Relaxed surfaces of CuAu3Be4 (R3)

Miller indices refer to the conventional cell with roughly a = 6.5 Å, c = 7.9 Å. A slab's termination, or an adsorbate's site, needn't be the most stable one. Unless it was free, the lattice is the bulk crystal's, which may come from another functional.

A (10-11) slab (9 Au, 12 Be and 3 Cu atoms), relaxed in r2SCAN with the first 8 atoms held:
24
Lattice="4.6014 0 0 -0.0604 4.601 0 0 0 26.6398" pbc="T T F"
Au 3.896 1.666 11.729
Be 2.942 3.945 11.711
Be 1.521 1.619 12.608
Cu 0.569 3.98 12.631
Au 2.866 3.095 13.947
Be 3.827 0.764 13.999
Au 1.484 0.725 14.929
Be 0.575 3.088 14.871
Au 4.001 1.554 7.199
Be 2.902 4.105 7.351
Be 1.631 1.49 7.91
Cu 0.642 3.893 7.987
Au 2.914 3.031 9.367
Be 3.919 0.657 9.461
Au 1.554 0.696 10.318
Be 0.619 3.058 10.269
Au 3.821 1.701 16.338
Be 2.823 3.975 16.357
Be 1.494 1.857 17.096
Cu 0.467 4.028 17.139
Be 3.654 0.858 18.609
Au 2.821 3.172 18.662
Be 0.477 2.929 19.17
Au 1.317 0.771 19.316

A (10-11) slab (9 Au, 12 Be and 3 Cu atoms), relaxed in r2SCAN with the first 8 atoms held:
24
Lattice="4.6014 0 0 -0.0604 4.601 0 0 0 26.7052" pbc="T T F"
Au 2.927 3.035 11.711
Be 3.887 0.705 11.762
Be 0.635 3.029 12.634
Au 1.544 0.666 12.692
Au 3.896 1.666 14.093
Be 2.942 3.945 14.074
Be 1.521 1.619 14.972
Cu 0.569 3.98 14.995
Au 3.065 2.955 7.213
Be 3.931 0.539 7.383
Au 1.598 0.635 8.004
Be 0.769 2.977 8.012
Au 3.974 1.564 9.542
Be 2.911 3.916 9.516
Be 1.597 1.582 10.342
Cu 0.617 3.893 10.36
Au 2.874 3.109 16.318
Be 3.844 0.778 16.387
Au 1.501 0.741 17.243
Be 0.544 3.016 17.195
Be 2.84 3.935 18.736
Au 3.807 1.693 18.842
Be 1.53 2.03 19.232
Cu 0.481 4.042 19.317

A (0001) slab (12 Au, 16 Be and 4 Cu atoms), relaxed in r2SCAN with the first 12 atoms held:
32
Lattice="6.4645 0 0 -3.2323 5.5984 0 0 0 24.2261" pbc="T T F"
Au 2.248 0.501 10.63
Au 4.906 1.696 10.63
Au 2.542 3.401 10.63
Be 0 0 11.443
Cu 0 3.732 11.734
Be 3.863 0.334 12.493
Be 1.59 2.086 12.493
Be 4.244 3.178 12.493
Au -0.69 1.535 13.321
Au 2.248 4.234 13.321
Au -1.558 5.429 13.321
Be 0 3.732 14.134
Be 3.232 1.866 7.373
Be 4.824 0.262 7.522
Be 1.047 1.289 7.522
Be 3.825 4.047 7.522
Au -1.001 2.403 7.849
Au 1.652 3.53 7.849
Au -0.651 5.264 7.849
Cu 0 0 9.105
Be 0.58 2.271 9.822
Be -1.556 3.961 9.822
Be 0.976 4.965 9.822
Cu 3.232 1.866 14.168
Be 4.686 0.283 15.214
Be 1.134 1.399 15.214
Be 3.877 3.917 15.214
Au -0.975 2.374 16.076
Au 1.664 3.567 16.076
Au -0.689 5.256 16.076
Be 3.232 1.866 16.431
Cu 0 0 16.671

A (11-20) slab (12 Au, 16 Be and 4 Cu atoms), relaxed in r2SCAN with the first 12 atoms held:
32
Lattice="4.6014 0 0 0.1208 6.5488 0 0 0 26.5187" pbc="T T F"
Be 3.02 0.621 11.302
Au 1.675 2.613 11.386
Au 0.645 0.037 11.96
Au 3.118 4.89 12.254
Cu 3.972 2.318 12.944
Be 0.774 4.265 12.944
Be 1.599 1.646 13.575
Be 4.026 6.532 13.956
Be 3.081 3.896 14.534
Au 1.735 5.887 14.618
Au 0.706 3.312 15.192
Au 3.057 1.616 15.487
Be 0.701 1.361 7.579
Be 3.996 6.124 7.675
Au 1.667 5.862 8.097
Be 2.963 3.931 8.475
Au 0.636 3.334 8.653
Au 3.023 1.592 8.821
Be 0.639 1.033 9.811
Cu 3.998 5.548 9.817
Be 1.62 4.903 10.369
Be 3.979 3.236 10.73
Cu 4.028 5.589 16.126
Be 0.715 0.986 16.167
Be 1.678 4.935 16.788
Be 3.856 3.378 17.086
Be 2.91 0.559 17.797
Au 1.65 2.583 17.856
Au 0.567 0.054 18.445
Au 3.032 4.938 18.738
Be 0.664 4.355 18.93
Cu 3.966 2.349 19.067

A (11-23) slab (15 Au, 20 Be and 5 Cu atoms), relaxed in r2SCAN with the first 11 atoms held:
40
Lattice="4.6014 0 0 0.0604 10.2347 0 0 0 23.107" pbc="T T F"
Be 3.906 8.223 9.792
Be 1.599 9.117 11.246
Au 0.645 4.007 11.274
Au 1.614 1.265 11.462
Be 0.714 6.442 11.457
Be 3.02 4.817 11.617
Cu 3.972 9.929 11.681
Au 3.057 7.295 11.83
Be 3.906 2.098 11.861
Be 1.599 2.992 13.315
Au 0.706 8.117 13.342
Au 0.568 5.975 7.139
Au 1.352 3.3 7.272
Be 1.558 1.064 7.456
Be 3.061 6.851 7.534
Be 0.469 8.321 7.503
Cu 3.759 1.772 7.603
Be 3.616 4.231 7.599
Au 2.892 9.293 7.639
Be 1.732 5.072 9.002
Au 0.568 10.136 9.197
Be 0.637 2.349 9.38
Au 1.595 7.397 9.439
Be 2.895 0.697 9.532
Cu 3.919 5.81 9.623
Au 2.983 3.205 9.776
Be 0.721 0.301 13.549
Au 1.661 5.386 13.514
Cu 3.949 3.805 13.663
Be 3.051 8.91 13.76
Au 3.048 1.156 13.929
Be 3.999 6.215 14.031
Au 0.693 2.047 15.417
Be 1.643 6.985 15.426
Be 2.881 2.962 15.586
Be 0.949 4.397 15.6
Be 4.089 10.078 15.628
Au 1.733 9.354 15.71
Cu 3.968 7.828 15.765
Au 3.271 5.246 15.989

A (3-1-21) slab (18 Au, 24 Be and 6 Cu atoms), relaxed in r2SCAN with the first 16 atoms held:
48
Lattice="4.6014 0 0 0.1811 10.3413 0 0 0 25.1563" pbc="T T F"
Be 3.02 0.093 11.204
Cu 4.032 5.312 11.247
Au 3.178 7.971 11.396
Be 3.966 2.778 11.478
Be 1.659 4.477 11.636
Au 0.826 9.674 11.646
Au 1.675 1.959 11.906
Be 0.835 7.161 11.855
Cu 3.972 1.191 13.294
Be 3.141 6.314 13.251
Au 3.118 3.851 13.443
Be 4.087 8.999 13.525
Be 1.599 0.356 13.683
Au 0.766 5.553 13.693
Be 0.774 3.041 13.902
Au 1.795 8.18 13.953
Cu 3.925 3.199 7.263
Au 3.204 5.736 7.312
Be 4.139 0.87 7.53
Be 1.386 2.273 7.603
Be 0.935 4.97 7.613
Au 0.824 7.492 7.571
Be 3.109 8.121 7.555
Au 1.851 10.21 7.742
Be 2.987 4.196 9.102
Cu 4.135 9.432 9.152
Au 3.025 1.752 9.391
Be 4.065 6.912 9.44
Be 1.799 8.633 9.541
Au 0.683 3.481 9.617
Be 0.688 0.948 9.821
Au 1.741 6.078 9.921
Be 3.02 2.149 15.254
Cu 4.09 7.42 15.279
Au 3.245 10.033 15.493
Be 4.023 4.939 15.604
Au 0.694 1.407 15.65
Be 1.76 6.587 15.688
Be 0.88 9.281 16.001
Au 1.761 4.064 16.065
Cu 4.073 3.227 17.242
Be 1.988 2.239 17.534
Au 3.149 6.117 17.546
Be 3.191 8.525 17.527
Be 3.803 0.835 17.599
Be 0.739 5.447 17.565
Au 0.841 7.756 17.791
Au 1.579 0.043 18.062
